Relaxed structures: Fm-3m MgSe(100) on Cmc21 Rb2S3(010)

4 cells of MgSe(100) on 1 of Rb2S3(010), with [01-1] along [100]; the film is strained by −0.9% and −3.2% in the plane and +1.4% along its normal. The learned potential PET-MAD placed the film on the substrate, for up to three pairs of terminations. DFT then relaxed up to 6 Å on each side of the interface, with the rest of the substrate held and the rest of the film rigid, and the same atoms of each slab alone.

The interface (28 Mg, 16 Rb, 24 S and 28 Se atoms), relaxed in r2SCAN+rVV10:
96
Lattice="7.4633 0 0 0 7.6384 0 0 0 51.84" pbc="T T F"
Rb 7.455 7.507 6.72
Rb 3.727 2.301 6.902
S 2.06 5.098 7.442
S 5.407 5.086 7.45
S 3.736 6.262 7.875
S 7.461 2.425 8.823
S 1.684 1.263 9.271
S 5.772 1.266 9.269
Rb 0.003 5.9 9.929
Rb 3.728 3.905 10.237
Rb 3.732 0.02 11.73
Rb 0 2.132 12.074
S 1.67 5.072 12.67
S 5.793 5.072 12.67
S 0 6.236 13.123
S 3.732 2.417 14.039
S 2.062 1.253 14.493
S 5.402 1.253 14.493
Rb 3.732 5.951 15.089
Rb 0 3.839 15.432
Rb 0 0.02 16.915
Rb 3.732 2.132 17.258
S 2.062 5.072 17.854
S 5.402 5.072 17.854
S 3.732 6.236 18.308
S 0 2.417 19.224
S 1.67 1.253 19.677
S 5.793 1.253 19.677
Rb 0 5.951 20.273
Rb 3.732 3.839 20.616
Rb 3.737 0.088 22.242
Rb 0.001 1.985 22.56
S 1.681 5.101 22.919
S 5.777 5.09 22.92
S 7.457 6.236 23.418
S 3.702 2.237 24.779
S 2.012 1.155 25.372
S 5.406 1.172 25.367
Rb 0.003 3.897 25.509
Rb 3.729 5.76 25.462
Mg 1.865 1.204 28.098
Mg 5.53 1.208 28.086
Se 7.429 6.819 28.068
Se 3.696 3.243 28.289
Se 7.428 3.069 28.54
Se 3.699 6.943 28.502
Mg 1.807 5.047 28.764
Mg 5.589 5.044 28.764
Mg 3.697 3.075 31.131
Se 1.831 1.197 31.175
Se 5.562 1.198 31.177
Mg 3.697 6.981 31.242
Mg 7.427 6.987 31.223
Mg 7.428 3.055 31.259
Se 1.82 5.032 31.306
Se 5.573 5.032 31.307
Mg 1.83 1.207 34.005
Mg 5.562 1.207 34.005
Se 3.696 3.117 34.005
Se 7.428 3.117 34.005
Mg 1.83 5.026 34.005
Mg 5.562 5.026 34.005
Se 3.696 6.936 34.005
Se 7.428 6.936 34.005
Se 1.83 1.207 36.769
Se 5.562 1.207 36.769
Mg 3.696 3.117 36.769
Mg 7.428 3.117 36.769
Se 1.83 5.026 36.769
Se 5.562 5.026 36.769
Mg 3.696 6.936 36.769
Mg 7.428 6.936 36.769
Mg 1.83 1.207 39.533
Mg 5.562 1.207 39.533
Se 3.696 3.117 39.533
Se 7.428 3.117 39.533
Mg 1.83 5.026 39.533
Mg 5.562 5.026 39.533
Se 3.696 6.936 39.533
Se 7.428 6.936 39.533
Se 1.83 1.204 42.253
Se 5.562 1.204 42.253
Se 1.83 5.023 42.253
Se 5.562 5.023 42.253
Mg 3.696 3.116 42.371
Mg 7.428 3.116 42.371
Mg 3.696 6.936 42.371
Mg 7.428 6.936 42.371
Mg 1.827 1.205 44.904
Mg 5.558 1.205 44.904
Mg 1.827 5.024 44.904
Mg 5.558 5.024 44.904
Se 3.694 3.112 45.134
Se 7.426 3.112 45.134
Se 3.694 6.932 45.134
Se 7.426 6.932 45.134

The strained slab of Fm-3m MgSe(100) alone (28 Mg and 28 Se atoms), relaxed in r2SCAN+rVV10:
56
Lattice="7.4633 0 0 0 7.6384 0 0 0 30.24" pbc="T T F"
Se 3.692 3.12 6.727
Se 7.424 3.12 6.727
Se 3.693 6.939 6.727
Se 7.424 6.939 6.727
Mg 1.827 1.21 6.981
Mg 5.558 1.21 6.981
Mg 1.827 5.029 6.981
Mg 5.558 5.029 6.981
Mg 3.693 3.12 9.517
Mg 7.425 3.12 9.517
Mg 3.693 6.939 9.517
Mg 7.425 6.939 9.517
Se 1.827 1.21 9.62
Se 5.559 1.21 9.62
Se 1.827 5.029 9.62
Se 5.559 5.029 9.62
Mg 1.828 1.211 12.356
Mg 5.56 1.211 12.356
Se 3.694 3.121 12.356
Se 7.426 3.121 12.356
Mg 1.828 5.03 12.356
Mg 5.56 5.03 12.356
Se 3.694 6.94 12.356
Se 7.426 6.94 12.356
Se 1.828 1.211 15.12
Se 5.56 1.211 15.12
Mg 3.694 3.121 15.12
Mg 7.426 3.121 15.12
Se 1.828 5.03 15.12
Se 5.56 5.03 15.12
Mg 3.694 6.94 15.12
Mg 7.426 6.94 15.12
Mg 1.828 1.211 17.883
Mg 5.56 1.211 17.883
Se 3.694 3.121 17.883
Se 7.426 3.121 17.883
Mg 1.828 5.03 17.883
Mg 5.56 5.03 17.883
Se 3.694 6.94 17.883
Se 7.426 6.94 17.883
Se 1.828 1.208 20.603
Se 5.559 1.208 20.603
Se 1.828 5.028 20.603
Se 5.559 5.028 20.603
Mg 3.694 3.121 20.721
Mg 7.426 3.121 20.721
Mg 3.694 6.94 20.721
Mg 7.426 6.94 20.721
Mg 1.824 1.209 23.255
Mg 5.556 1.209 23.255
Mg 1.824 5.028 23.255
Mg 5.556 5.028 23.255
Se 3.692 3.117 23.484
Se 7.423 3.117 23.484
Se 3.692 6.936 23.484
Se 7.423 6.936 23.484

The interface (28 Mg, 16 Rb, 24 S and 28 Se atoms), relaxed in r2SCAN+rVV10:
96
Lattice="7.4633 0 0 0 7.6384 0 0 0 53.76" pbc="T T F"
S 0.025 2.204 7.367
S 1.715 1.127 7.928
S 5.763 1.18 7.903
Rb 7.451 5.984 8.21
Rb 3.713 3.546 8.854
Rb 3.741 7.635 10.314
Rb 0.004 2.088 10.572
S 5.776 5.039 11.046
S 1.682 5.051 11.047
S 7.455 6.196 11.502
S 3.732 2.417 12.518
S 2.062 1.253 12.971
S 5.402 1.253 12.971
Rb 3.732 5.951 13.568
Rb 0 3.839 13.911
Rb 0 0.02 15.393
Rb 3.732 2.132 15.737
S 2.062 5.072 16.333
S 5.402 5.072 16.333
S 3.732 6.236 16.786
S 0 2.417 17.702
S 1.67 1.253 18.156
S 5.793 1.253 18.156
Rb 0 5.951 18.752
Rb 3.732 3.839 19.095
Rb 3.732 0.02 20.578
Rb 0 2.132 20.921
S 1.67 5.072 21.517
S 5.793 5.072 21.517
S 0.001 6.252 21.958
S 3.734 2.386 23.062
S 2.03 1.264 23.538
S 5.434 1.262 23.539
Rb 3.731 5.899 23.743
Rb 7.46 3.961 24.345
Rb 7.461 0.186 26.359
Rb 3.735 2.321 26.409
S 3.727 6.413 26.66
S 2.039 5.228 26.871
S 5.418 5.233 26.872
Se 7.459 3.042 29.247
Mg 1.868 5.072 29.515
Mg 5.588 5.073 29.516
Se 3.728 3.116 29.701
Se 7.461 7.007 29.685
Se 3.728 7.038 29.858
Mg 1.844 1.261 30.01
Mg 5.613 1.26 30.01
Mg 7.46 6.937 32.448
Mg 3.729 3.18 32.455
Se 1.842 5.038 32.451
Se 5.616 5.038 32.45
Mg 3.729 6.938 32.489
Se 1.839 1.266 32.591
Se 5.619 1.265 32.591
Mg 7.46 3.184 32.596
Mg 1.863 1.242 35.29
Mg 5.595 1.242 35.29
Se 3.729 3.152 35.29
Se 7.46 3.152 35.29
Mg 1.863 5.061 35.29
Mg 5.595 5.061 35.29
Se 3.729 6.971 35.29
Se 7.46 6.971 35.29
Se 1.863 1.242 38.053
Se 5.595 1.242 38.053
Mg 3.729 3.152 38.053
Mg 7.46 3.152 38.053
Se 1.863 5.061 38.053
Se 5.595 5.061 38.053
Mg 3.729 6.971 38.053
Mg 7.46 6.971 38.053
Mg 1.863 1.242 40.817
Mg 5.595 1.242 40.817
Se 3.729 3.152 40.817
Se 7.46 3.152 40.817
Mg 1.863 5.061 40.817
Mg 5.595 5.061 40.817
Se 3.729 6.971 40.817
Se 7.46 6.971 40.817
Se 1.863 1.239 43.537
Se 5.595 1.239 43.537
Se 1.863 5.059 43.537
Se 5.595 5.059 43.537
Mg 3.729 3.152 43.655
Mg 7.461 3.152 43.655
Mg 3.729 6.971 43.655
Mg 7.461 6.971 43.655
Mg 1.859 1.24 46.188
Mg 5.591 1.24 46.188
Mg 1.859 5.059 46.188
Mg 5.591 5.059 46.188
Se 3.727 3.148 46.418
Se 7.458 3.148 46.418
Se 3.727 6.967 46.418
Se 7.458 6.967 46.418
